Relaxed structures from a DFT study of interstitial H in amorphous In-Ga oxide (In:Ga = 1:2)

They can include metastable forms and reference structures, such as a clean host or a free molecule. Learned potentials proposed many of the starting structures, and made any amorphous part.

A periodic cell (Ga48HIn24O108, charge +1), relaxed in HSE06:
181
Lattice="13.0655 0 0 0 13.0655 0 0 0 13.0655" pbc="T T T"
O 11.823 0.215 0.046
O 4.326 7.646 0.047
O 7.351 8.919 0.201
O 7.469 4.068 0.48
O 12.204 8.064 0.525
Ga 7.541 2.232 0.623
O 3.84 2.665 0.718
O 9.339 1.968 0.946
O 1.103 0.783 0.981
O 11.648 5.281 1.052
O 3.001 5.663 1.149
Ga 0.493 5.131 1.282
O 6.586 6.532 1.291
O 11.36 10.954 1.374
O 7.832 12.106 1.414
In 3.044 0.027 1.46
O 2.162 8.598 1.451
Ga 12.811 12.287 1.521
O 11.772 2.532 1.768
Ga 3.198 3.934 1.805
Ga 3.556 7.327 1.796
O 1.47 11.464 1.915
O 1.373 3.725 2.02
Ga 7.468 5.108 2.004
Ga 7.254 8.431 2.008
O 5.59 9.364 1.993
Ga 9.509 11.279 2.031
O 6.594 1.728 2.192
Ga 12.579 7.929 2.322
O 4.926 12.298 2.327
Ga 10.441 1.474 2.422
O 8.894 9.633 2.474
O 0.565 6.445 2.604
Ga 6.672 12.959 2.626
Ga 10.84 5.555 2.73
In 0.554 2.01 2.755
O 9.126 5.079 2.796
Ga 1.818 9.874 2.78
O 9.996 12.795 2.921
O 10.945 7.403 2.961
O 12.595 0.144 3.106
Ga 4.88 10.591 3.101
O 2.538 0.984 3.292
O 4.1 3.631 3.425
O 4.293 6.987 3.352
O 0.176 9.259 3.372
Ga 5.812 2.856 3.484
O 7.898 7.524 3.469
O 6.794 4.38 3.578
Ga 9.557 8.378 3.821
H 1.181 11.741 3.786
O 3.263 10.088 3.856
O 11.834 4.714 4.005
O 10.155 2.037 4.198
O 7.551 12.673 4.191
In 0.56 5.798 4.609
In 8.251 5.645 4.711
O 0.932 11.566 4.713
O 12.84 2.115 4.769
O 10.401 9.729 4.846
O 5.572 10.903 4.758
In 9.518 0.215 4.926
O 5.458 1.661 4.864
O 1.655 4.115 4.882
Ga 13.051 0.229 4.97
In 12.339 10.304 4.987
In 3.376 0.835 5.131
Ga 11.179 3.358 5.09
Ga 3.432 4.057 5.132
Ga 3.936 7.023 5.089
O 9.631 7.105 5.343
O 2.104 7.162 5.306
Ga 7.148 11.443 5.554
O 9.53 4.26 5.768
O 11.661 12.391 5.845
O 4.392 5.372 5.979
O 4.831 8.303 6.05
O 7.574 9.612 6.02
In 4.05 10.253 5.983
O 1.417 0.625 6.168
O 6.964 6.391 6.181
O 3.246 2.621 6.346
O 12.581 6.476 6.257
O 8.975 11.844 6.281
Ga 6.469 1.626 6.419
O 8.366 1.536 6.507
In 0.954 2.776 6.524
Ga 6.598 8.153 6.563
O 3.801 12.393 6.554
Ga 10.766 6.78 6.692
O 12.904 9.361 6.721
O 12.016 3.506 6.801
O 6.815 3.569 6.815
In 9.475 9.837 6.755
O 6.615 12.668 6.895
Ga 8.667 3.327 7.044
In 1.394 7.988 7.042
Ga 5.926 5.171 7.112
O 2.453 9.927 7.272
O 1.422 4.707 7.6
In 2.021 12.166 7.67
O 10.43 8.272 7.753
Ga 11.621 12.343 7.753
O 5.354 1.449 7.888
Ga 12.792 5.371 7.935
O 5.059 10.585 8.044
Ga 5.129 12.538 7.999
In 8.519 13.015 8.05
Ga 3.841 2.398 8.143
O 10.948 5.643 8.13
O 10.559 0.664 8.238
O 10.79 10.734 8.22
Ga 11.943 9.203 8.27
O 3.02 7.329 8.378
O 6.867 8.255 8.385
O 0.374 1.997 8.536
O 0.19 12.021 8.455
In 11.488 2.58 8.653
O 9.496 3.247 8.704
O 4.069 4.158 8.668
Ga 2.698 5.494 8.677
O 0.243 7.144 8.655
O 2.882 0.922 8.764
O 6.327 5.625 8.855
O 8.202 11.206 9.021
In 3.522 9.316 9.063
In 6.589 10.035 9.534
O 7.7 1.12 9.593
Ga 7.495 7.016 9.594
O 12.384 4.345 9.714
Ga 1.493 1.431 9.83
O 2.482 11.081 9.844
O 12.752 9.367 9.896
O 5.326 12.629 9.87
Ga 10.8 5.573 9.996
O 9.041 6.149 10.038
Ga 8.763 2.469 10.22
In 5.589 4.315 10.279
O 1.924 5.415 10.333
In 9.714 10.608 10.329
Ga 0.298 7.669 10.428
O 8.218 8.917 10.504
In 0.334 11.313 10.473
Ga 6.179 1.035 10.617
O 4.901 9.455 10.617
O 11.355 11.895 10.639
O 4.914 2.357 10.763
O 7.516 3.608 10.891
O 0.88 0.211 11.036
O 2.102 2.713 11.057
Ga 0.681 4.128 11.088
O 11.846 6.8 11.051
O 10.187 1.792 11.203
In 3.978 11.739 11.242
O 6.876 6.619 11.4
O 1.768 8.018 11.538
O 10.412 4.646 11.745
Ga 10.55 0.038 11.756
O 4.596 5.194 11.873
In 8.417 5.234 11.91
O 9.041 12.059 11.876
O 12.759 2.797 12.031
O 10.295 9.469 12.022
Ga 3.596 2.14 12.078
In 2.732 6.172 12.111
O 6.029 11.347 12.107
Ga 8.734 8.425 12.204
O 6.939 1.016 12.388
O 3.571 0.318 12.48
Ga 0.277 1.147 12.484
O 0.361 10.405 12.472
O 0.83 5.306 12.576
Ga 7.442 12.281 12.697
Ga 5.681 6.404 12.767
Ga 11.232 6.564 12.781
Ga 1.912 9.409 12.801
O 3.391 10.47 12.818
O 9.418 6.881 12.944
In 5.342 9.543 12.869
In 10.92 3.046 12.963
Ga 11.75 9.795 13.037

A periodic cell (Ga48HIn24O108, charge -1), relaxed in r2SCAN:
181
Lattice="13.0655 0 0 0 13.0655 0 0 0 13.0655" pbc="T T T"
O 11.864 0.243 0.009
O 4.288 7.67 0.102
O 7.35 8.973 0.259
Ga 1.766 10.003 0.435
Ga 7.572 2.342 0.546
O 7.476 4.18 0.491
O 12.251 8.105 0.547
O 3.904 2.607 0.703
O 9.369 2.031 0.887
O 1.194 0.589 0.982
O 11.692 5.264 1.006
O 2.929 5.624 1.101
Ga 0.589 5.133 1.19
O 6.596 6.617 1.343
O 11.225 10.987 1.282
O 8 12.221 1.342
O 1.876 8.438 1.444
In 3.286 0.171 1.492
Ga 12.705 12.266 1.475
O 11.8 2.476 1.805
Ga 3.218 3.898 1.762
Ga 3.336 7.331 1.787
O 0.893 10.932 1.813
O 1.386 3.634 1.852
Ga 7.562 5.234 2.021
Ga 9.521 11.306 2.027
Ga 7.243 8.533 2.09
O 5.601 9.516 2.069
O 5.284 12.562 2.109
O 6.796 1.901 2.212
Ga 12.996 8.044 2.281
Ga 10.375 1.537 2.43
O 8.877 9.678 2.526
Ga 6.933 0.071 2.587
O 0.602 6.345 2.596
Ga 10.958 5.687 2.719
In 0.598 1.975 2.763
O 9.237 5.143 2.774
O 11.153 7.524 2.949
O 3.157 11.476 2.912
O 10.066 12.826 2.94
Ga 4.905 10.937 2.967
O 12.722 0.057 3.103
O 2.644 1.242 3.243
O 4.228 7.092 3.29
O 4.174 3.72 3.363
Ga 5.885 2.949 3.481
O 7.954 7.521 3.466
Ga 1.713 10.482 3.519
O 6.862 4.478 3.587
O 0.345 9.129 3.699
Ga 9.645 8.363 3.781
O 11.838 4.712 4.002
O 10.067 2.084 4.198
O 7.632 12.68 4.186
In 0.563 5.742 4.607
H 2.883 9.719 4.64
In 8.31 5.627 4.731
O 5.459 10.966 4.713
O 5.512 1.701 4.814
O 12.755 2.077 4.756
O 1.655 4.013 4.786
Ga 13.025 0.146 4.921
O 10.29 9.737 4.913
In 9.597 0.197 4.98
Ga 3.946 6.964 5.04
O 0.882 11.406 4.998
In 3.416 0.777 5.069
Ga 11.19 3.346 5.084
Ga 3.437 4.006 5.081
In 12.236 10.172 5.074
O 2.128 7.007 5.341
O 9.714 7.07 5.301
Ga 7.084 11.459 5.508
O 9.578 4.265 5.815
O 4.446 5.315 5.892
O 11.585 12.439 5.861
O 1.41 0.612 6.035
O 4.882 8.185 6.035
O 7.48 9.607 5.955
O 7.026 6.325 6.239
In 4.164 10.131 6.159
O 3.277 2.578 6.299
O 12.591 6.435 6.272
O 8.911 11.826 6.301
Ga 6.487 1.614 6.394
O 8.391 1.526 6.521
In 0.96 2.706 6.49
O 3.708 12.327 6.513
Ga 6.633 8.083 6.56
Ga 10.772 6.731 6.709
O 12.04 3.503 6.827
O 6.839 3.558 6.822
O 12.918 9.32 6.817
In 9.327 9.828 6.845
O 6.534 12.682 6.844
In 1.4 7.889 7.045
Ga 8.684 3.319 7.068
In 1.723 11.763 7.083
Ga 5.897 5.13 7.161
O 2.471 9.759 7.441
O 1.455 4.616 7.558
O 10.357 8.228 7.76
Ga 11.591 12.338 7.793
O 5.401 1.461 7.887
Ga 12.801 5.267 7.919
O 5.07 10.649 8.048
Ga 4.998 12.574 7.994
Ga 3.884 2.418 8.107
In 8.447 12.995 8.052
O 10.959 5.612 8.161
O 10.762 10.712 8.206
O 10.518 0.645 8.271
O 3.089 7.206 8.324
Ga 11.864 9.158 8.287
O 6.942 8.305 8.362
O 0.211 12.014 8.393
O 0.383 1.915 8.498
O 4.229 4.199 8.521
Ga 2.739 5.417 8.623
O 3 0.951 8.74
In 11.505 2.531 8.712
O 9.515 3.262 8.724
O 0.274 7.018 8.66
O 6.387 5.675 8.883
O 8.182 11.124 8.95
In 3.175 9.047 9.483
In 6.48 10.063 9.54
O 7.721 1.126 9.617
Ga 7.534 7.093 9.628
Ga 1.553 1.304 9.741
O 12.438 4.298 9.727
O 12.676 9.317 9.891
O 5.336 12.624 9.874
Ga 10.819 5.547 10.022
O 2.442 10.955 10.049
O 9.073 6.206 10.067
Ga 8.806 2.472 10.245
In 5.635 4.375 10.304
O 2.121 5.185 10.314
In 9.684 10.597 10.322
Ga 0.292 7.644 10.396
In 0.367 11.258 10.433
O 8.151 8.918 10.54
Ga 6.168 1.051 10.596
O 11.371 11.867 10.581
O 4.943 2.417 10.725
O 4.847 9.443 10.708
O 7.549 3.594 10.941
O 0.862 0.177 10.995
O 10.304 1.801 11.127
O 2.097 2.589 11.055
Ga 0.767 4.075 11.073
O 11.844 6.8 11.068
O 1.965 8.002 11.069
In 3.974 11.707 11.264
O 6.89 6.659 11.451
Ga 10.612 0.041 11.698
O 10.394 4.566 11.67
O 9.037 12.13 11.763
O 4.627 5.219 11.918
In 8.447 5.265 11.921
Ga 3.63 2.141 12.028
In 2.758 6.274 12.021
O 10.265 9.447 12.007
O 12.874 2.813 12.141
O 6.078 11.327 12.081
Ga 8.695 8.419 12.242
O 3.653 0.339 12.437
O 6.936 1.063 12.383
O 0.308 10.392 12.388
Ga 0.402 1.122 12.49
O 0.833 5.406 12.469
Ga 7.461 12.32 12.659
Ga 5.682 6.447 12.833
Ga 11.293 6.649 12.831
In 11.009 3.084 12.986
O 9.455 6.891 12.981
In 5.307 9.572 12.954
Ga 11.73 9.794 13.015
O 3.413 10.632 13.051

A periodic cell (Ga48HIn24O108, charge -1), relaxed in HSE06:
181
Lattice="13.0655 0 0 0 13.0655 0 0 0 13.0655" pbc="T T T"
O 4.305 7.696 0.105
O 7.348 8.96 0.246
Ga 1.754 10.004 0.421
O 7.508 4.166 0.483
O 12.235 8.114 0.548
Ga 7.578 2.332 0.565
O 3.921 2.665 0.682
O 9.369 2.028 0.916
O 1.199 0.597 0.971
O 11.687 5.28 1.009
O 2.969 5.639 1.093
Ga 0.558 5.109 1.205
O 6.602 6.605 1.333
O 11.204 10.998 1.259
O 1.863 8.436 1.423
O 7.984 12.228 1.357
In 3.269 0.103 1.506
Ga 12.682 12.268 1.463
O 11.806 2.467 1.786
Ga 3.226 3.919 1.758
Ga 3.34 7.346 1.772
O 0.876 10.945 1.792
O 1.399 3.644 1.883
Ga 7.566 5.224 2.006
Ga 9.511 11.315 2.026
Ga 7.262 8.539 2.08
O 5.637 9.531 2.07
O 6.783 1.896 2.22
O 5.264 12.56 2.177
Ga 13.017 8.034 2.259
Ga 10.392 1.533 2.439
O 8.888 9.681 2.518
Ga 6.92 0.071 2.606
O 0.609 6.338 2.597
In 0.61 1.957 2.732
Ga 10.957 5.696 2.721
O 9.234 5.169 2.773
O 11.167 7.527 2.946
O 3.161 11.378 2.854
O 10.059 12.825 2.947
Ga 4.92 10.913 2.999
O 12.714 0.062 3.087
O 2.643 1.172 3.248
O 4.188 7.15 3.302
O 4.166 3.717 3.372
Ga 5.879 2.954 3.485
O 7.966 7.535 3.46
Ga 1.691 10.492 3.498
O 6.873 4.471 3.573
O 0.365 9.124 3.676
Ga 9.657 8.36 3.764
O 11.841 4.724 3.998
O 10.094 2.068 4.206
O 7.631 12.674 4.198
In 0.566 5.758 4.611
O 12.786 2.088 4.724
In 8.317 5.637 4.718
H 2.871 9.762 4.723
O 5.461 10.955 4.742
O 5.511 1.717 4.827
O 1.661 4.048 4.819
Ga 13.012 0.16 4.907
O 10.321 9.738 4.89
In 9.59 0.194 4.981
O 0.859 11.406 4.979
In 3.413 0.798 5.089
Ga 11.197 3.352 5.067
Ga 3.439 4.023 5.089
Ga 3.941 6.985 5.05
In 12.264 10.13 5.064
O 9.727 7.067 5.292
O 2.127 7.014 5.375
Ga 7.08 11.466 5.53
O 9.569 4.261 5.797
O 4.457 5.328 5.89
O 11.579 12.473 5.859
O 1.401 0.608 6.024
O 4.888 8.195 6.046
O 7.498 9.614 5.976
O 7.036 6.333 6.223
In 4.159 10.135 6.186
O 3.268 2.587 6.294
O 12.592 6.42 6.272
O 8.912 11.832 6.31
Ga 6.49 1.621 6.401
O 8.392 1.527 6.524
In 0.956 2.709 6.477
O 3.697 12.343 6.523
Ga 6.641 8.088 6.555
Ga 10.783 6.728 6.703
O 12.036 3.485 6.801
O 6.845 3.563 6.83
O 12.933 9.306 6.811
In 9.363 9.832 6.798
O 6.543 12.701 6.853
Ga 8.689 3.319 7.059
Ga 5.917 5.142 7.15
In 1.431 7.905 7.075
In 1.712 11.759 7.055
O 2.476 9.774 7.486
O 1.45 4.601 7.581
O 10.379 8.242 7.724
Ga 11.59 12.342 7.78
O 5.386 1.469 7.876
Ga 12.811 5.278 7.922
O 5.101 10.674 8.03
Ga 5.003 12.588 7.999
Ga 3.875 2.43 8.101
In 8.452 12.999 8.059
O 10.973 5.615 8.162
O 10.755 10.717 8.187
O 10.521 0.641 8.288
Ga 11.867 9.182 8.274
O 3.085 7.209 8.367
O 6.939 8.282 8.359
O 0.207 11.985 8.373
O 0.371 1.909 8.481
O 4.213 4.199 8.534
Ga 2.725 5.416 8.644
O 2.988 0.982 8.745
In 11.506 2.538 8.668
O 9.522 3.247 8.714
O 0.302 7.005 8.66
O 6.384 5.666 8.881
O 8.165 11.164 8.996
In 3.163 9.04 9.539
In 6.486 10.037 9.501
O 7.71 1.135 9.61
Ga 7.539 7.074 9.621
Ga 1.536 1.312 9.734
O 12.431 4.282 9.724
O 12.69 9.306 9.87
O 5.306 12.651 9.886
Ga 10.824 5.527 10.025
O 9.081 6.194 10.056
O 2.435 10.934 10.106
Ga 8.8 2.473 10.238
In 5.623 4.365 10.292
O 2.115 5.157 10.332
In 9.659 10.599 10.335
Ga 0.288 7.635 10.39
In 0.36 11.253 10.427
O 8.156 8.922 10.519
Ga 6.166 1.061 10.601
O 11.356 11.843 10.584
O 4.864 9.466 10.695
O 4.941 2.421 10.751
O 7.542 3.611 10.909
O 0.838 0.174 10.972
O 2.073 2.56 11.085
Ga 0.752 4.062 11.085
O 11.859 6.772 11.074
O 1.957 7.966 11.08
O 10.258 1.778 11.162
In 3.978 11.714 11.278
O 6.931 6.687 11.46
Ga 10.607 0.023 11.697
O 10.38 4.536 11.664
O 9.039 12.11 11.797
O 4.647 5.281 11.872
In 8.449 5.254 11.905
Ga 3.622 2.13 12.044
In 2.754 6.247 12.028
O 10.256 9.429 11.994
O 12.851 2.797 12.135
O 6.048 11.358 12.133
Ga 8.678 8.398 12.216
O 6.953 1.07 12.382
O 0.292 10.377 12.376
O 3.645 0.333 12.473
Ga 0.408 1.116 12.475
O 0.849 5.369 12.494
Ga 7.458 12.329 12.671
Ga 5.696 6.484 12.818
Ga 11.289 6.659 12.833
In 10.988 3.045 12.967
O 9.456 6.88 12.954
In 5.31 9.592 12.967
Ga 11.711 9.796 13.004
O 3.402 10.621 13.038
O 11.872 0.232 13.059

A periodic cell (Ga48HIn24O108, charge -1), relaxed in r2SCAN:
181
Lattice="13.0655 0 0 0 13.0655 0 0 0 13.0655" pbc="T T T"
O 12.007 0.207 0.036
O 4.299 7.702 0.107
O 7.325 8.863 0.24
Ga 1.875 10.136 0.421
O 7.593 3.994 0.48
O 12.205 8.052 0.53
Ga 7.733 2.159 0.621
O 3.689 2.947 0.582
O 9.543 1.829 0.781
O 1.406 0.95 0.987
O 11.682 5.272 1.069
O 2.773 5.854 1.145
Ga 0.587 5.283 1.243
O 6.593 6.477 1.298
O 11.265 10.895 1.313
O 7.873 12.011 1.317
In 3.495 0.765 1.488
Ga 12.664 12.204 1.505
O 2.105 8.812 1.692
O 11.829 2.519 1.814
Ga 3.164 4.154 1.834
Ga 3.416 7.519 1.841
O 1.223 11.301 1.783
Ga 7.459 5.033 1.997
O 5.558 9.418 2.025
Ga 9.474 11.216 2.023
O 1.35 3.847 2.064
Ga 7.191 8.424 2.07
O 7.12 1.661 2.295
H 4.849 1.826 2.273
O 5.037 12.356 2.32
Ga 10.494 1.422 2.407
Ga 12.551 8.022 2.355
O 8.842 9.595 2.536
O 0.517 6.531 2.627
Ga 6.806 12.921 2.596
In 0.629 2.04 2.746
Ga 10.842 5.589 2.735
O 9.129 5.063 2.784
O 10.043 12.73 2.9
O 12.626 0.126 3.038
O 10.902 7.439 2.978
Ga 4.821 10.67 3.129
Ga 5.731 2.73 3.315
O 4.286 6.993 3.293
Ga 1.571 10.321 3.343
O 2.53 1.067 3.377
O 4.069 3.824 3.415
O 6.764 4.258 3.524
O 7.816 7.487 3.523
O 0.003 9.32 3.501
Ga 9.476 8.342 3.905
O 11.81 4.711 4.01
O 3.249 10.222 4.003
O 10.141 2.007 4.159
O 7.648 12.569 4.169
In 0.541 5.777 4.58
O 12.798 2.073 4.747
In 8.2 5.527 4.699
O 5.462 1.65 4.845
O 5.574 10.928 4.777
Ga 0.01 0.15 4.856
In 9.558 0.176 4.941
O 1.605 4.071 4.889
O 0.878 11.381 4.883
Ga 3.948 7.006 5.039
O 10.23 9.662 5.022
Ga 11.197 3.31 5.069
Ga 3.396 4.063 5.124
In 12.128 10.293 5.117
In 3.438 0.818 5.178
O 9.577 7.007 5.347
O 2.105 7.138 5.255
Ga 7.157 11.433 5.557
O 9.547 4.202 5.752
O 11.632 12.427 5.843
O 7.539 9.578 5.949
O 4.357 5.38 5.971
O 4.883 8.23 6.039
O 1.4 0.585 6.063
O 6.94 6.297 6.168
O 12.559 6.484 6.233
In 4.243 10.199 6.189
O 8.964 11.826 6.333
Ga 6.48 1.623 6.383
O 3.251 2.631 6.357
O 8.375 1.514 6.499
In 0.952 2.709 6.51
Ga 6.656 8.066 6.525
O 3.718 12.326 6.572
Ga 10.731 6.75 6.683
O 12.031 3.504 6.812
O 6.821 3.567 6.821
O 12.959 9.416 6.801
O 6.558 12.651 6.899
Ga 8.667 3.309 7.046
In 1.417 7.933 7.016
In 9.288 9.819 7.002
In 1.677 11.705 6.985
Ga 5.853 5.133 7.159
O 2.518 9.779 7.355
O 1.427 4.678 7.588
O 10.403 8.223 7.79
Ga 11.631 12.342 7.799
O 5.402 1.478 7.87
Ga 12.776 5.316 7.873
Ga 5.001 12.598 8.038
O 10.934 5.609 8.114
In 8.456 12.998 8.056
Ga 3.919 2.475 8.159
O 5.067 10.653 8.169
O 10.831 10.705 8.248
O 10.531 0.637 8.26
O 3.046 7.256 8.329
O 7.091 8.33 8.304
Ga 11.944 9.107 8.291
O 0.263 12.049 8.404
O 0.362 1.92 8.502
O 4.228 4.268 8.555
Ga 2.73 5.458 8.64
O 0.175 7.162 8.605
In 11.493 2.545 8.702
O 9.506 3.247 8.693
O 3.033 1.007 8.77
O 6.414 5.732 8.831
O 8.248 11.087 8.96
In 3.27 9.083 9.48
O 7.735 1.092 9.644
Ga 7.586 7.102 9.611
In 6.528 10.033 9.603
Ga 1.555 1.333 9.722
O 12.401 4.34 9.705
O 12.692 9.376 9.932
O 5.302 12.739 9.907
Ga 10.844 5.594 9.983
O 9.087 6.157 10.081
O 2.514 10.961 10.081
Ga 8.824 2.448 10.218
In 5.716 4.515 10.332
O 1.994 5.349 10.302
In 9.793 10.649 10.314
Ga 0.327 7.684 10.384
In 0.432 11.291 10.442
Ga 6.178 1.132 10.638
O 8.175 8.84 10.55
O 11.46 11.944 10.615
O 5.005 2.55 10.688
O 4.965 9.165 10.691
O 2.104 2.722 10.918
O 7.605 3.601 10.902
O 11.853 6.859 11.021
O 1.052 0.181 11.056
O 10.36 1.841 11.091
Ga 0.729 4.131 11.051
O 1.968 8.078 11.099
In 3.94 11.915 11.284
O 6.831 6.466 11.385
Ga 10.682 0.104 11.74
O 10.511 4.697 11.776
O 9.132 12.15 11.793
Ga 3.624 2.379 11.925
O 4.532 5.237 11.918
O 6.173 11.254 11.893
In 8.476 5.226 11.952
In 2.707 6.337 12.045
O 10.274 9.493 12.002
O 12.879 2.79 12.059
Ga 8.74 8.428 12.254
O 3.843 0.588 12.432
O 6.967 1.009 12.396
Ga 0.505 1.16 12.516
O 0.766 5.423 12.492
O 0.351 10.427 12.455
Ga 7.502 12.267 12.597
Ga 5.644 6.451 12.804
Ga 11.273 6.52 12.759
In 5.333 9.574 12.865
In 11.074 3.112 13.004
O 9.453 6.889 12.972
Ga 11.77 9.752 12.981
O 3.51 10.712 12.957

A periodic cell (Ga48HIn24O108, charge -1), relaxed in HSE06:
181
Lattice="13.0655 0 0 0 13.0655 0 0 0 13.0655" pbc="T T T"
O 12.01 0.193 0.028
O 4.313 7.713 0.11
O 7.328 8.858 0.236
Ga 1.865 10.13 0.412
O 7.615 3.996 0.48
O 12.189 8.057 0.535
Ga 7.734 2.164 0.631
O 3.687 2.948 0.575
O 9.538 1.84 0.811
O 1.417 0.967 0.972
O 11.681 5.286 1.075
O 2.795 5.847 1.14
Ga 0.571 5.263 1.256
O 6.595 6.474 1.294
O 11.25 10.9 1.296
O 7.879 12.029 1.332
In 3.498 0.773 1.49
Ga 12.647 12.195 1.5
O 2.094 8.804 1.677
O 11.832 2.509 1.798
Ga 3.165 4.147 1.832
Ga 3.408 7.516 1.83
O 1.205 11.295 1.767
Ga 7.465 5.038 1.991
O 5.588 9.447 2.032
Ga 9.472 11.226 2.027
O 1.355 3.844 2.076
Ga 7.205 8.442 2.071
O 7.101 1.665 2.294
H 4.843 1.839 2.271
Ga 12.57 8.02 2.349
O 5.038 12.365 2.346
Ga 10.502 1.423 2.415
O 8.852 9.601 2.533
O 0.522 6.523 2.633
Ga 6.802 12.929 2.607
In 0.631 2.027 2.722
Ga 10.844 5.597 2.737
O 9.128 5.091 2.788
O 10.049 12.731 2.911
O 12.632 0.122 3.027
O 10.921 7.442 2.979
Ga 4.829 10.677 3.143
Ga 5.73 2.742 3.325
O 4.26 7.029 3.301
Ga 1.574 10.335 3.331
O 2.533 1.062 3.372
O 4.069 3.836 3.418
O 6.774 4.264 3.515
O 7.83 7.502 3.519
O 0.014 9.325 3.49
Ga 9.494 8.34 3.89
O 11.81 4.718 4.007
O 3.248 10.242 3.99
O 10.157 1.994 4.168
O 7.645 12.563 4.176
In 0.539 5.789 4.589
O 12.816 2.077 4.722
In 8.208 5.543 4.696
Ga 0.007 0.156 4.848
O 5.46 1.659 4.849
O 5.58 10.904 4.797
In 9.545 0.177 4.936
O 1.607 4.102 4.913
O 0.879 11.385 4.879
Ga 3.944 7.016 5.046
O 10.258 9.669 4.995
Ga 11.198 3.315 5.056
Ga 3.397 4.076 5.125
In 12.155 10.286 5.111
In 3.434 0.829 5.17
O 9.59 7.011 5.342
O 2.105 7.135 5.291
Ga 7.15 11.438 5.574
O 9.536 4.2 5.742
O 11.64 12.421 5.838
O 4.369 5.385 5.969
O 4.883 8.24 6.042
O 7.546 9.588 5.999
O 1.397 0.591 6.05
O 6.949 6.305 6.165
O 12.555 6.468 6.235
In 4.245 10.206 6.208
O 3.243 2.636 6.34
O 8.967 11.835 6.334
Ga 6.481 1.625 6.384
O 8.375 1.514 6.5
In 0.946 2.714 6.492
Ga 6.651 8.07 6.532
O 3.718 12.343 6.564
Ga 10.739 6.747 6.682
O 12.024 3.486 6.787
O 6.825 3.565 6.821
O 12.957 9.391 6.788
In 9.339 9.83 6.944
O 6.569 12.672 6.9
Ga 8.668 3.305 7.038
In 1.44 7.955 7.036
In 1.685 11.725 6.971
Ga 5.87 5.135 7.151
O 2.519 9.803 7.359
O 1.421 4.666 7.607
O 10.415 8.235 7.765
Ga 11.635 12.34 7.787
O 5.388 1.485 7.859
Ga 12.788 5.336 7.882
Ga 5.009 12.611 8.036
Ga 3.905 2.481 8.138
O 10.948 5.613 8.119
O 5.097 10.683 8.14
In 8.462 12.999 8.058
O 10.824 10.707 8.239
O 10.539 0.631 8.262
O 7.033 8.288 8.323
Ga 11.944 9.126 8.283
O 3.035 7.264 8.368
O 0.263 12.022 8.386
O 0.355 1.92 8.483
O 4.209 4.263 8.566
O 0.199 7.149 8.603
In 11.496 2.552 8.656
O 9.511 3.228 8.685
Ga 2.719 5.455 8.656
O 3.018 1.031 8.767
O 6.417 5.697 8.836
O 8.236 11.109 8.985
In 3.242 9.064 9.545
In 6.53 10.003 9.55
O 7.728 1.097 9.635
Ga 7.58 7.077 9.618
Ga 1.541 1.342 9.714
O 12.391 4.325 9.706
O 12.718 9.366 9.909
O 5.286 12.751 9.912
Ga 10.847 5.578 9.99
O 9.094 6.147 10.076
O 2.511 10.943 10.123
Ga 8.822 2.443 10.215
In 5.708 4.496 10.333
O 1.99 5.323 10.318
In 9.767 10.652 10.319
Ga 0.323 7.674 10.379
In 0.428 11.289 10.437
O 8.166 8.838 10.537
Ga 6.179 1.129 10.642
O 11.446 11.917 10.616
O 5.01 2.546 10.717
O 4.963 9.234 10.688
O 2.084 2.699 10.943
O 7.607 3.607 10.889
O 1.01 0.185 11.03
O 11.866 6.836 11.029
O 10.324 1.819 11.124
Ga 0.715 4.117 11.062
O 1.962 8.038 11.11
In 3.971 11.889 11.302
O 6.847 6.473 11.389
Ga 10.68 0.083 11.738
O 10.505 4.684 11.788
O 9.129 12.135 11.813
Ga 3.615 2.35 11.928
In 8.478 5.219 11.943
O 4.546 5.268 11.898
O 10.27 9.481 11.98
O 6.14 11.292 11.961
O 12.859 2.776 12.058
In 2.703 6.303 12.055
Ga 8.73 8.421 12.236
O 3.828 0.567 12.443
O 6.985 1.019 12.394
O 0.341 10.407 12.442
Ga 0.504 1.154 12.508
O 0.779 5.393 12.511
Ga 7.502 12.278 12.615
Ga 5.654 6.467 12.8
Ga 11.267 6.521 12.764
O 9.45 6.886 12.947
In 5.338 9.586 12.886
In 11.058 3.083 12.99
Ga 11.756 9.75 12.972
O 3.502 10.691 12.96
